Relaxed structures: Ia-3 AgSbF6(100) on Fm-3m NaF(100)

1 cell of AgSbF6(100) on 9 of NaF(100), with [010] along [011]; the film is strained by +0.6% and +0.6% in the plane and −0.4% along its normal. The learned potential PET-MAD placed the film on the substrate, for up to three pairs of terminations. DFT then relaxed up to 6 Å on each side of the interface, with the rest of the substrate held and the rest of the film rigid, and the same atoms of each slab alone.

The interface (16 Ag, 168 F, 72 Na and 16 Sb atoms), relaxed in r2SCAN+rVV10:
272
Lattice="9.6432 0 0 0 9.6432 0 0 0 50.4" pbc="T T F"
Na 1.608 1.605 7.35
Na 4.822 1.605 7.35
Na 8.037 1.605 7.35
F 0.002 3.213 7.314
F 3.216 3.213 7.314
F 6.431 3.213 7.314
Na 1.608 4.819 7.35
Na 4.822 4.819 7.35
Na 8.037 4.819 7.35
F 0.002 6.427 7.314
F 3.216 6.427 7.314
F 6.431 6.427 7.314
Na 1.608 8.033 7.35
Na 4.822 8.033 7.35
Na 8.037 8.033 7.35
F 0.002 9.641 7.314
F 3.216 9.641 7.314
F 6.431 9.641 7.314
Na 0.006 0.003 9.624
Na 3.22 0.003 9.624
Na 6.435 0.003 9.624
F 1.615 1.611 9.63
F 4.829 1.611 9.63
F 8.044 1.611 9.63
Na 0.006 3.217 9.624
Na 3.22 3.217 9.624
Na 6.435 3.217 9.624
F 1.615 4.825 9.63
F 4.829 4.825 9.63
F 8.044 4.825 9.63
Na 0.006 6.432 9.624
Na 3.22 6.432 9.624
Na 6.435 6.432 9.624
F 1.615 8.04 9.63
F 4.829 8.04 9.63
F 8.044 8.04 9.63
F 0 0 11.918
F 3.214 0 11.918
F 6.429 0 11.918
Na 1.607 1.607 11.918
Na 4.822 1.607 11.918
Na 8.036 1.607 11.918
F 0 3.214 11.918
F 3.214 3.214 11.918
F 6.429 3.214 11.918
Na 1.607 4.822 11.918
Na 4.822 4.822 11.918
Na 8.036 4.822 11.918
F 0 6.429 11.918
F 3.214 6.429 11.918
F 6.429 6.429 11.918
Na 1.607 8.036 11.918
Na 4.822 8.036 11.918
Na 8.036 8.036 11.918
Na 0 0 14.191
Na 3.214 0 14.191
Na 6.429 0 14.191
F 1.607 1.607 14.191
F 4.822 1.607 14.191
F 8.036 1.607 14.191
Na 0 3.214 14.191
Na 3.214 3.214 14.191
Na 6.429 3.214 14.191
F 1.607 4.822 14.191
F 4.822 4.822 14.191
F 8.036 4.822 14.191
Na 0 6.429 14.191
Na 3.214 6.429 14.191
Na 6.429 6.429 14.191
F 1.607 8.036 14.191
F 4.822 8.036 14.191
F 8.036 8.036 14.191
F 0 0 16.464
F 3.214 0 16.464
F 6.429 0 16.464
Na 1.607 1.607 16.464
Na 4.822 1.607 16.464
Na 8.036 1.607 16.464
F 0 3.214 16.464
F 3.214 3.214 16.464
F 6.429 3.214 16.464
Na 1.607 4.822 16.464
Na 4.822 4.822 16.464
Na 8.036 4.822 16.464
F 0 6.429 16.464
F 3.214 6.429 16.464
F 6.429 6.429 16.464
Na 1.607 8.036 16.464
Na 4.822 8.036 16.464
Na 8.036 8.036 16.464
F 1.603 1.608 18.747
Na 3.213 3.219 18.732
F 1.598 4.824 18.74
F 4.828 4.823 18.736
Na 3.211 6.432 18.749
Na 6.437 6.434 18.75
F 4.823 8.041 18.743
Na 3.213 -0.001 18.751
Na 6.426 0.005 18.769
Na 9.641 0.002 18.764
F 4.822 1.609 18.761
F 8.034 1.607 18.77
Na 6.429 3.212 18.77
Na 9.638 3.216 18.758
F 8.032 4.815 18.76
Na 9.631 6.433 18.76
F 1.601 8.04 18.753
F 8.034 8.051 18.758
F 3.208 0.008 21.03
Na 1.613 1.61 21.021
F 3.207 3.219 20.979
Na 1.587 4.861 21.017
Na 4.845 4.859 21.003
F 3.206 6.429 21.021
F 6.441 6.441 21.02
F 9.625 6.436 21.045
Na 1.596 8.01 21.048
Na 4.83 8.012 21.021
F 0.008 0.027 21.08
F 6.415 0.034 21.09
Na 4.81 1.613 21.065
Na 8.029 1.605 21.071
F 6.425 3.188 21.097
F 9.641 3.197 21.058
Na 8.018 4.84 21.072
Na 8.025 8.038 21.067
Na 3.233 3.383 23.153
F 4.83 4.847 23.207
F 4.807 8.021 23.235
Na 0.01 3.296 23.305
F 1.594 4.846 23.269
F 8.025 4.821 23.325
F 1.604 8.009 23.317
F 8.03 8.082 23.302
Na 3.229 9.506 23.262
F 1.687 1.627 23.38
Na 6.391 3.286 23.439
Na 3.22 6.421 23.431
Na 9.609 6.437 23.449
Na 0.046 9.572 23.362
Na 6.369 9.592 23.406
F 4.692 1.639 23.49
F 8.047 1.597 23.49
Na 6.42 6.453 23.474
Ag 2.839 1.757 25.373
F 0.402 3.04 25.554
F 6.053 7.587 25.708
F 1.018 0.198 25.788
Ag 8.254 1.461 25.772
F 4.888 5.214 25.908
F 3.784 9.102 25.911
F 6.846 3.481 25.953
F 6.157 0.526 26.106
F 8.761 8.152 26.146
F 2.345 4.688 26.194
F 9.357 5.479 26.369
F 4.44 2.655 26.706
F 1.695 7.332 26.682
Sb 5.298 8.715 26.997
Sb 0.796 4.135 27.085
Sb 5.57 4.099 27.235
Sb 0.537 8.688 27.248
F 1.785 2.622 27.731
F 4.375 7.286 27.819
F 9.082 0.505 27.866
F 6.747 5.446 27.856
F 8.928 3.371 27.959
F 6.791 8.454 28.145
F 4.659 0.285 28.316
F 1.945 9.413 28.295
F 6.27 2.89 28.534
F 4.208 4.589 28.466
F 1.202 5.113 28.652
F 9.601 7.638 28.714
Ag 3.058 1.595 29.558
Ag 3.009 6.421 29.569
Ag 8.12 1.888 29.75
Ag 7.564 6.756 29.746
F 1.221 2.919 30.546
F 4.849 7.748 30.542
F 0.015 0.285 30.565
F 6.051 5.091 30.553
F 4.01 3.411 30.905
F 8.843 4.627 30.881
F 2.058 8.228 30.902
F 6.902 9.426 30.902
F 4.36 0.637 31.409
F 6.536 2.554 31.419
F 1.738 5.456 31.409
F 9.162 7.393 31.419
Sb 0.627 4.02 31.982
Sb 5.452 4.007 31.996
Sb 0.624 8.832 31.998
Sb 5.452 8.831 31.984
F 1.738 0.628 32.561
F 9.166 2.576 32.555
F 4.365 5.455 32.576
F 6.55 7.392 32.565
F 2.049 3.41 33.092
F 6.904 4.594 33.076
F 4.003 8.242 33.07
F 8.837 9.441 33.096
F 6.056 0.273 33.426
F 4.854 2.93 33.445
F 0.023 5.117 33.416
F 1.222 7.735 33.432
Ag 3.025 1.61 34.382
Ag 7.853 1.617 34.364
Ag 3.031 6.419 34.368
Ag 7.859 6.424 34.378
F 1.23 0.27 35.325
F 0.027 2.926 35.315
F 4.837 5.106 35.338
F 6.043 7.741 35.318
F 6.88 3.407 35.674
F 2.08 4.604 35.675
F 8.832 8.232 35.678
F 4.021 9.449 35.653
F 6.559 0.634 36.181
F 4.341 2.572 36.191
F 9.182 5.458 36.182
F 1.714 7.375 36.191
Sb 0.631 4.01 36.757
Sb 5.446 4.011 36.77
Sb 0.63 8.829 36.768
Sb 5.448 8.841 36.755
F 9.187 0.633 37.348
F 1.728 2.57 37.337
F 6.56 5.449 37.333
F 4.345 7.398 37.327
F 8.825 3.421 37.842
F 2.083 9.416 37.849
F 4.015 4.619 37.868
F 6.871 8.232 37.864
F 4.845 0.295 38.188
F 6.044 2.913 38.205
F 1.235 5.095 38.198
F 0.032 7.751 38.217
Ag 7.69 1.399 39.057
Ag 3.212 1.811 39.051
Ag 7.972 6.261 39.092
Ag 2.892 6.625 39.07
F 9.632 0.389 40.093
F 1.264 2.816 40.079
F 6.251 5.104 40.332
F 4.649 7.726 40.345
F 4.155 3.528 40.482
F 6.738 9.308 40.469
F 8.968 4.626 40.633
F 1.948 8.243 40.654
F 4.254 0.692 40.902
F 6.635 2.503 40.915
F 1.822 5.328 40.892
F 9.096 7.519 40.913
Sb 0.784 3.852 41.593
Sb 0.479 9.005 41.61
Sb 5.598 3.9 41.674
Sb 5.298 8.948 41.67
F 1.626 0.67 42.289
F 9.271 2.546 42.26
F 4.603 5.38 42.378
F 6.295 7.478 42.395
F 2.283 3.351 42.598
F 8.608 9.486 42.606
F 7.041 4.429 42.809
F 3.86 8.42 42.816
F 5.979 0.407 43.004
F 4.902 2.822 43.021
Ag 2.681 6.365 42.978
Ag 8.219 6.485 42.993
F 0.389 5.04 43.084
F 0.871 7.808 43.097

The strained slab of Ia-3 AgSbF6(100) alone (16 Ag, 96 F and 16 Sb atoms), relaxed in r2SCAN+rVV10:
128
Lattice="9.6432 0 0 0 9.6432 0 0 0 30.72" pbc="T T F"
F 0.381 2.999 6.63
F 0.873 0.215 6.668
Ag 8.226 1.525 6.728
Ag 2.665 1.702 6.684
F 4.916 5.214 6.735
F 5.966 7.667 6.718
F 7.028 3.587 6.945
F 3.836 9.274 6.938
F 2.275 4.672 7.149
F 8.62 8.182 7.157
F 6.28 0.576 7.346
F 4.58 2.661 7.379
F 9.279 5.48 7.474
F 1.611 7.368 7.506
Sb 5.592 4.125 8.077
Sb 0.771 4.161 8.134
Sb 5.285 8.752 8.061
Sb 0.471 8.687 8.159
F 9.069 0.515 8.842
F 1.81 2.686 8.817
F 6.643 5.515 8.819
F 4.252 7.353 8.81
F 8.953 3.387 9.076
F 1.925 9.45 9.122
F 6.723 8.378 9.25
F 4.161 4.513 9.271
F 4.639 0.314 9.396
F 6.236 2.916 9.41
F 1.243 5.183 9.654
F 9.627 7.655 9.669
Ag 2.912 1.46 10.657
Ag 7.969 1.777 10.662
Ag 3.17 6.261 10.656
Ag 7.657 6.65 10.689
F 1.207 2.929 11.535
F 6.037 5.101 11.542
F 4.835 7.758 11.531
F 0.001 0.294 11.555
F 3.996 3.421 11.895
F 8.828 4.637 11.87
F 2.044 8.238 11.891
F 6.887 9.436 11.891
F 4.346 0.646 12.398
F 6.521 2.564 12.408
F 1.723 5.466 12.398
F 9.148 7.403 12.408
Sb 0.612 4.029 12.971
Sb 5.437 4.017 12.985
Sb 0.61 8.842 12.987
Sb 5.438 8.841 12.973
F 1.724 0.637 13.55
F 9.152 2.586 13.544
F 4.351 5.465 13.565
F 6.535 7.402 13.553
F 2.035 3.42 14.081
F 6.89 4.604 14.065
F 3.989 8.252 14.059
F 8.822 9.451 14.085
F 6.042 0.283 14.415
F 4.839 2.939 14.434
F 0.009 5.127 14.405
F 1.208 7.744 14.421
Ag 3.011 1.62 15.37
Ag 7.838 1.626 15.353
Ag 3.017 6.429 15.357
Ag 7.845 6.434 15.367
F 1.216 0.279 16.314
F 0.013 2.936 16.304
F 4.822 5.116 16.327
F 6.029 7.75 16.307
F 4.007 9.458 16.642
F 6.866 3.417 16.663
F 2.066 4.614 16.664
F 8.817 8.242 16.667
F 6.545 0.644 17.17
F 4.326 2.582 17.18
F 9.167 5.468 17.171
F 1.7 7.385 17.18
Sb 0.616 4.019 17.746
Sb 5.434 8.851 17.744
Sb 5.431 4.02 17.759
Sb 0.616 8.838 17.757
F 9.172 0.643 18.338
F 1.714 2.58 18.326
F 6.545 5.459 18.322
F 4.33 7.408 18.316
F 8.811 3.43 18.831
F 2.068 9.426 18.838
F 4.001 4.629 18.857
F 6.856 8.242 18.854
F 4.831 0.305 19.177
F 6.029 2.923 19.194
F 1.22 5.104 19.187
F 0.018 7.761 19.206
Ag 7.675 1.409 20.046
Ag 3.197 1.821 20.04
Ag 7.958 6.27 20.082
Ag 2.878 6.635 20.059
F 9.617 0.399 21.082
F 1.249 2.826 21.068
F 6.237 5.113 21.321
F 4.635 7.735 21.334
F 4.14 3.538 21.471
F 6.723 9.318 21.458
F 8.954 4.636 21.622
F 1.933 8.253 21.643
F 4.24 0.702 21.891
F 6.621 2.513 21.904
F 1.808 5.338 21.881
F 9.081 7.529 21.902
Sb 0.769 3.861 22.582
Sb 0.465 9.015 22.599
Sb 5.584 3.91 22.663
Sb 5.284 8.958 22.659
F 9.257 2.556 23.25
F 1.611 0.68 23.278
F 4.589 5.39 23.367
F 6.281 7.487 23.384
F 2.269 3.361 23.587
F 8.594 9.496 23.595
F 7.027 4.439 23.798
F 3.845 8.43 23.805
F 5.965 0.417 23.993
F 4.888 2.832 24.01
Ag 2.666 6.375 23.968
Ag 8.204 6.495 23.982
F 0.375 5.05 24.073
F 0.857 7.818 24.087
